Relaxed structures from a DFT study of Mo((CH3)3CN)(N(CH3)2) adsorbed on Mo(321)

They can include metastable forms and reference structures, such as a clean host or a free molecule. Learned potentials proposed many of the starting structures, and made any amorphous part.

A slab (C6H15Mo67N2), relaxed in rev-vdW-DF2 with the first 30 atoms held:
90
Lattice="9.9571 0 0 -1.9914 11.1768 0 0 0 27.5" pbc="T T F"
Mo 0 0 6
Mo 7.966 1.863 6
Mo 5.974 3.726 6
Mo 3.983 5.588 6
Mo 1.991 7.451 6
Mo 0 9.314 6
Mo 2.987 0.532 6.841
Mo 0.996 2.395 6.841
Mo 8.961 4.258 6.841
Mo 6.97 6.121 6.841
Mo 4.978 7.983 6.841
Mo 2.987 9.846 6.841
Mo 5.974 1.065 7.683
Mo 3.983 2.927 7.683
Mo 1.991 4.79 7.683
Mo 0 6.653 7.683
Mo 7.966 8.516 7.683
Mo 5.974 10.379 7.683
Mo 8.961 1.597 8.525
Mo 6.97 3.46 8.525
Mo 4.978 5.322 8.525
Mo 2.987 7.185 8.525
Mo 0.996 9.048 8.525
Mo -0.996 10.911 8.525
Mo 3.983 0.266 9.366
Mo 1.991 2.129 9.366
Mo 0 3.992 9.366
Mo 7.966 5.854 9.366
Mo 5.974 7.717 9.366
Mo 3.983 9.58 9.366
Mo 6.989 0.793 10.212
Mo 4.994 2.657 10.215
Mo 3.004 4.522 10.22
Mo 1.01 6.378 10.223
Mo -0.986 8.243 10.188
Mo 6.986 10.117 10.215
Mo 2.037 8.754 11.048
Mo 0.045 1.307 11.059
Mo 8.001 3.172 11.063
Mo 6.01 5.032 11.063
Mo 4.007 6.912 11.076
Mo 0.038 10.62 11.067
Mo 3.018 1.841 11.904
Mo 1.031 3.704 11.914
Mo -0.974 5.582 11.912
Mo 6.988 7.456 11.856
Mo 5.014 9.306 11.912
Mo 3.025 11.137 11.911
Mo 7.978 0.557 12.771
Mo 5.978 2.378 12.755
Mo 3.997 4.25 12.774
Mo 2.043 6.106 12.827
Mo 0.017 7.974 12.753
Mo 7.968 9.822 12.76
Mo 0.96 1.093 13.492
Mo 8.909 2.921 13.493
Mo 6.955 4.797 13.47
Mo 5.038 6.665 13.452
Mo 0.957 10.392 13.507
Mo 2.995 8.521 13.618
Mo 3.948 1.576 14.208
Mo 6.03 9.043 14.232
Mo 3.997 10.945 14.229
Mo 1.954 3.428 14.252
Mo 0.005 5.27 14.3
Mo 7.899 7.195 14.329
Mo 0.842 7.66 15.068
H 3.641 6.336 15.83
N -0.728 6.562 15.807
N 2.724 8.257 15.809
C 3.582 7.245 16.45
H 1.895 10.138 16.364
H 4.607 7.648 16.594
C 2.67 9.428 16.694
H 3.654 9.964 16.692
H 7.659 4.637 16.92
H 6.741 6.163 16.872
C -1.078 6.413 17.247
H 7.933 8.378 17.345
C 7.564 5.633 17.381
H 3.187 6.964 17.447
H 0.185 4.656 17.497
H 2.471 9.133 17.743
H -0.29 8.39 17.752
H 0.998 6.193 17.885
C -1.228 7.814 17.858
C 0.044 5.646 17.958
H 7.294 5.507 18.441
H 8.489 7.755 18.93
H -0.196 5.508 19.024

A slab (C6H15Mo67N2), relaxed in rev-vdW-DF2 with the first 30 atoms held:
90
Lattice="9.9571 0 0 -1.9914 11.1768 0 0 0 27.5" pbc="T T F"
Mo 0 0 6
Mo 7.966 1.863 6
Mo 5.974 3.726 6
Mo 3.983 5.588 6
Mo 1.991 7.451 6
Mo 0 9.314 6
Mo 2.987 0.532 6.841
Mo 0.996 2.395 6.841
Mo 8.961 4.258 6.841
Mo 6.97 6.121 6.841
Mo 4.978 7.983 6.841
Mo 2.987 9.846 6.841
Mo 5.974 1.065 7.683
Mo 3.983 2.927 7.683
Mo 1.991 4.79 7.683
Mo 0 6.653 7.683
Mo 7.966 8.516 7.683
Mo 5.974 10.379 7.683
Mo 8.961 1.597 8.525
Mo 6.97 3.46 8.525
Mo 4.978 5.322 8.525
Mo 2.987 7.185 8.525
Mo 0.996 9.048 8.525
Mo -0.996 10.911 8.525
Mo 3.983 0.266 9.366
Mo 1.991 2.129 9.366
Mo 0 3.992 9.366
Mo 7.966 5.854 9.366
Mo 5.974 7.717 9.366
Mo 3.983 9.58 9.366
Mo 6.978 0.802 10.186
Mo 4.988 2.661 10.227
Mo 3.008 4.521 10.225
Mo 1.019 6.371 10.228
Mo -0.977 8.234 10.204
Mo 6.988 10.105 10.202
Mo 7.99 3.166 11.046
Mo 0.025 1.312 11.06
Mo 6.014 5.037 11.071
Mo 4.021 6.896 11.07
Mo 2.025 8.751 11.065
Mo 0.046 10.623 11.064
Mo 4.992 9.294 11.834
Mo 3.039 1.852 11.896
Mo 1.02 3.698 11.932
Mo -0.987 5.568 11.912
Mo 6.996 7.442 11.917
Mo 3.025 11.165 11.899
Mo 7.971 0.542 12.727
Mo 6.005 2.406 12.756
Mo 4.022 4.27 12.789
Mo 2.013 6.087 12.792
Mo 0.04 7.977 12.766
Mo 7.99 9.793 12.756
Mo 0.979 0.967 13.525
Mo 6.974 4.824 13.483
Mo 4.962 6.699 13.495
Mo 3.01 8.534 13.483
Mo 1.016 10.363 13.489
Mo 8.95 2.924 13.622
Mo 3.925 1.59 14.206
Mo 4.003 10.915 14.213
Mo 1.905 3.348 14.251
Mo -0.08 5.405 14.284
Mo 8.014 7.16 14.291
Mo 6.01 9.091 14.312
Mo 9.001 0.24 14.981
N 0.126 3.648 15.357
H -1.253 8.832 15.788
N 6.782 9.612 16.266
H 0.371 1.253 16.539
H 8.509 1.68 16.587
C 7.942 8.787 16.603
C -0.096 3.367 16.794
H 7.771 3.988 16.759
H 7.643 7.728 16.809
C 9.529 1.878 17.01
H 2.03 3.09 17.209
H 8.909 5.282 17.211
H 4.994 10.289 17.174
C 8.69 4.207 17.325
H 1.454 4.767 17.408
C 5.871 9.67 17.416
H -1.487 9.14 17.513
C 1.189 3.711 17.566
H 5.51 8.661 17.694
H 9.489 1.612 18.078
H 6.38 10.106 18.298
H 8.512 4.002 18.393
H 1.065 3.538 18.646

A slab (C6H15Mo67N2), relaxed in rev-vdW-DF2 with the first 30 atoms held:
90
Lattice="9.9571 0 0 -1.9914 11.1768 0 0 0 27.5" pbc="T T F"
Mo 0 0 6
Mo 7.966 1.863 6
Mo 5.974 3.726 6
Mo 3.983 5.588 6
Mo 1.991 7.451 6
Mo 0 9.314 6
Mo 2.987 0.532 6.841
Mo 0.996 2.395 6.841
Mo 8.961 4.258 6.841
Mo 6.97 6.121 6.841
Mo 4.978 7.983 6.841
Mo 2.987 9.846 6.841
Mo 5.974 1.065 7.683
Mo 3.983 2.927 7.683
Mo 1.991 4.79 7.683
Mo 0 6.653 7.683
Mo 7.966 8.516 7.683
Mo 5.974 10.379 7.683
Mo 8.961 1.597 8.525
Mo 6.97 3.46 8.525
Mo 4.978 5.322 8.525
Mo 2.987 7.185 8.525
Mo 0.996 9.048 8.525
Mo -0.996 10.911 8.525
Mo 3.983 0.266 9.366
Mo 1.991 2.129 9.366
Mo 0 3.992 9.366
Mo 7.966 5.854 9.366
Mo 5.974 7.717 9.366
Mo 3.983 9.58 9.366
Mo 6.989 0.793 10.212
Mo 4.994 2.657 10.215
Mo 3.004 4.522 10.219
Mo 1.01 6.378 10.223
Mo -0.987 8.243 10.188
Mo 6.985 10.116 10.216
Mo 2.037 8.754 11.048
Mo 0.045 1.307 11.059
Mo 8.001 3.171 11.063
Mo 6.01 5.033 11.062
Mo 4.008 6.912 11.076
Mo 0.038 10.62 11.067
Mo 3.018 1.842 11.904
Mo 1.031 3.704 11.913
Mo -0.974 5.581 11.913
Mo 6.989 7.455 11.857
Mo 5.013 9.306 11.912
Mo 3.025 11.136 11.911
Mo 7.977 0.556 12.772
Mo 5.978 2.377 12.754
Mo 3.997 4.25 12.774
Mo 2.042 6.107 12.828
Mo 0.016 7.974 12.752
Mo 7.967 9.821 12.761
Mo 0.959 1.093 13.493
Mo 8.909 2.921 13.493
Mo 6.954 4.796 13.471
Mo 5.039 6.664 13.453
Mo 0.956 10.393 13.506
Mo 2.995 8.518 13.618
Mo 3.947 1.579 14.207
Mo 6.03 9.043 14.231
Mo 3.997 10.944 14.23
Mo 1.953 3.429 14.251
Mo 0.006 5.268 14.299
Mo 7.899 7.192 14.334
Mo 0.843 7.67 15.067
N -0.718 6.564 15.805
N 2.722 8.275 15.811
H 3.603 6.338 15.853
H 1.934 10.178 16.348
C 3.552 7.25 16.468
H 4.581 7.634 16.624
H 3.699 9.98 16.646
C 2.704 9.462 16.674
H 7.289 5.018 16.936
H 6.778 6.728 16.97
C -1.036 6.429 17.253
H -0.237 4.407 17.368
C 7.461 5.989 17.426
H 3.136 6.983 17.461
H -1.469 8.559 17.473
H 2.523 9.191 17.733
H 0.948 5.676 17.765
H 0.233 8.124 17.8
C -0.107 5.378 17.872
C -0.816 7.795 17.922
H 7.207 5.898 18.494
H -0.328 5.249 18.944
H -1.019 7.745 19.003

A slab (C6H15Mo67N2), relaxed in rev-vdW-DF2 with the first 30 atoms held:
90
Lattice="9.9571 0 0 -1.9914 11.1768 0 0 0 27.5" pbc="T T F"
Mo 0 0 6
Mo 7.966 1.863 6
Mo 5.974 3.726 6
Mo 3.983 5.588 6
Mo 1.991 7.451 6
Mo 0 9.314 6
Mo 2.987 0.532 6.841
Mo 0.996 2.395 6.841
Mo 8.961 4.258 6.841
Mo 6.97 6.121 6.841
Mo 4.978 7.983 6.841
Mo 2.987 9.846 6.841
Mo 5.974 1.065 7.683
Mo 3.983 2.927 7.683
Mo 1.991 4.79 7.683
Mo 0 6.653 7.683
Mo 7.966 8.516 7.683
Mo 5.974 10.379 7.683
Mo 8.961 1.597 8.525
Mo 6.97 3.46 8.525
Mo 4.978 5.322 8.525
Mo 2.987 7.185 8.525
Mo 0.996 9.048 8.525
Mo -0.996 10.911 8.525
Mo 3.983 0.266 9.366
Mo 1.991 2.129 9.366
Mo 0 3.992 9.366
Mo 7.966 5.854 9.366
Mo 5.974 7.717 9.366
Mo 3.983 9.58 9.366
Mo 6.985 0.803 10.216
Mo 4.998 2.656 10.212
Mo 3.002 4.52 10.215
Mo 1.012 6.384 10.22
Mo -0.981 8.241 10.223
Mo 6.979 10.106 10.188
Mo 0.046 10.617 11.048
Mo 0.038 1.306 11.067
Mo 8.011 3.17 11.059
Mo 6.009 5.034 11.063
Mo 4.018 6.895 11.063
Mo 2.016 8.775 11.076
Mo 3.025 1.823 11.911
Mo 1.026 3.704 11.904
Mo -0.961 5.567 11.914
Mo 6.992 7.444 11.912
Mo 4.997 9.319 11.856
Mo 3.022 11.168 11.912
Mo 7.967 0.507 12.76
Mo 5.986 2.419 12.772
Mo 3.986 4.241 12.755
Mo 2.005 6.112 12.774
Mo 0.051 7.969 12.827
Mo 7.982 9.837 12.752
Mo 0.957 1.078 13.506
Mo 8.925 2.955 13.492
Mo 6.917 4.784 13.493
Mo 4.963 6.659 13.47
Mo 3.047 8.527 13.453
Mo 1.004 10.383 13.618
Mo 3.997 1.63 14.229
Mo 1.956 3.439 14.208
Mo 4.038 10.906 14.232
Mo -0.038 5.291 14.252
Mo 7.97 7.132 14.3
Mo 5.907 9.057 14.331
Mo -1.151 9.526 15.067
H 1.636 8.198 15.835
N 7.24 8.425 15.806
N 0.73 10.124 15.809
H 1.905 0.834 16.36
C 1.578 9.106 16.455
H 2.604 9.503 16.606
C 2.678 0.122 16.689
H 3.664 0.652 16.682
H 5.533 6.615 16.923
H 4.746 8.213 16.901
C 6.9 8.281 17.249
C 5.528 7.61 17.393
H 1.173 8.827 17.449
H 6.119 10.315 17.39
H 8.015 6.422 17.453
H 0.49 11.008 17.74
H -0.995 7.879 17.844
H 7.854 10.179 17.772
C 7.967 7.414 17.93
C 6.873 9.681 17.881
H 5.261 7.497 18.456
H 7.735 7.281 18.997
H 6.646 9.626 18.957

A slab (C6H15Mo67N2), relaxed in rev-vdW-DF2 with the first 30 atoms held:
90
Lattice="9.9571 0 0 -1.9914 11.1768 0 0 0 27.5" pbc="T T F"
Mo 0 0 6
Mo 7.966 1.863 6
Mo 5.974 3.726 6
Mo 3.983 5.588 6
Mo 1.991 7.451 6
Mo 0 9.314 6
Mo 2.987 0.532 6.841
Mo 0.996 2.395 6.841
Mo 8.961 4.258 6.841
Mo 6.97 6.121 6.841
Mo 4.978 7.983 6.841
Mo 2.987 9.846 6.841
Mo 5.974 1.065 7.683
Mo 3.983 2.927 7.683
Mo 1.991 4.79 7.683
Mo 0 6.653 7.683
Mo 7.966 8.516 7.683
Mo 5.974 10.379 7.683
Mo 8.961 1.597 8.525
Mo 6.97 3.46 8.525
Mo 4.978 5.322 8.525
Mo 2.987 7.185 8.525
Mo 0.996 9.048 8.525
Mo -0.996 10.911 8.525
Mo 3.983 0.266 9.366
Mo 1.991 2.129 9.366
Mo 0 3.992 9.366
Mo 7.966 5.854 9.366
Mo 5.974 7.717 9.366
Mo 3.983 9.58 9.366
Mo 6.979 0.789 10.216
Mo 5.001 2.658 10.218
Mo 3.005 4.516 10.217
Mo 1.013 6.38 10.216
Mo -0.973 8.242 10.219
Mo 6.982 10.106 10.187
Mo 0.023 1.306 11.042
Mo 8.014 3.168 11.064
Mo 6.013 5.034 11.061
Mo 4.019 6.895 11.071
Mo 2.029 8.772 11.081
Mo 0.037 10.625 11.095
Mo 3.021 1.828 11.919
Mo 1.032 3.701 11.907
Mo -0.961 5.558 11.901
Mo 7.002 7.416 11.876
Mo 5.006 9.299 11.884
Mo 3.041 11.172 11.902
Mo 7.98 9.836 12.737
Mo 7.988 0.538 12.75
Mo 6.008 2.424 12.779
Mo 4.018 4.249 12.769
Mo 2.03 6.122 12.769
Mo 0.031 7.964 12.837
Mo 8.957 2.92 13.499
Mo 6.946 4.83 13.501
Mo 4.995 6.659 13.488
Mo 2.996 8.529 13.495
Mo 0.95 1.127 13.59
Mo 1.026 10.328 13.611
Mo 3.954 1.551 14.196
Mo 1.963 3.575 14.241
Mo -0.018 5.281 14.24
Mo 5.95 9.084 14.195
Mo 3.995 10.917 14.216
Mo 8.045 7.135 14.315
Mo -1.11 9.652 15.039
N 2.024 0.231 15.219
N 8.284 7.97 16.3
H 1.653 2.711 16.432
H 3.439 2.321 16.476
H 0.366 7.389 16.477
H 6.243 8.496 16.647
C 2.086 0.583 16.678
H -0.066 0.96 16.788
C 2.438 2.06 16.883
H 2.145 11.08 16.947
C -0.555 7.393 17.078
C 7.101 8.035 17.172
H 0.931 9.822 17.24
H -1.609 10.453 17.207
C 0.693 0.341 17.288
H -0.787 6.354 17.383
C 1.148 10.892 17.379
H 6.791 7.023 17.49
H 2.474 2.314 17.956
H -0.374 7.98 18.002
H 7.304 8.636 18.081
H 0.692 0.563 18.367
H 1.179 11.109 18.458
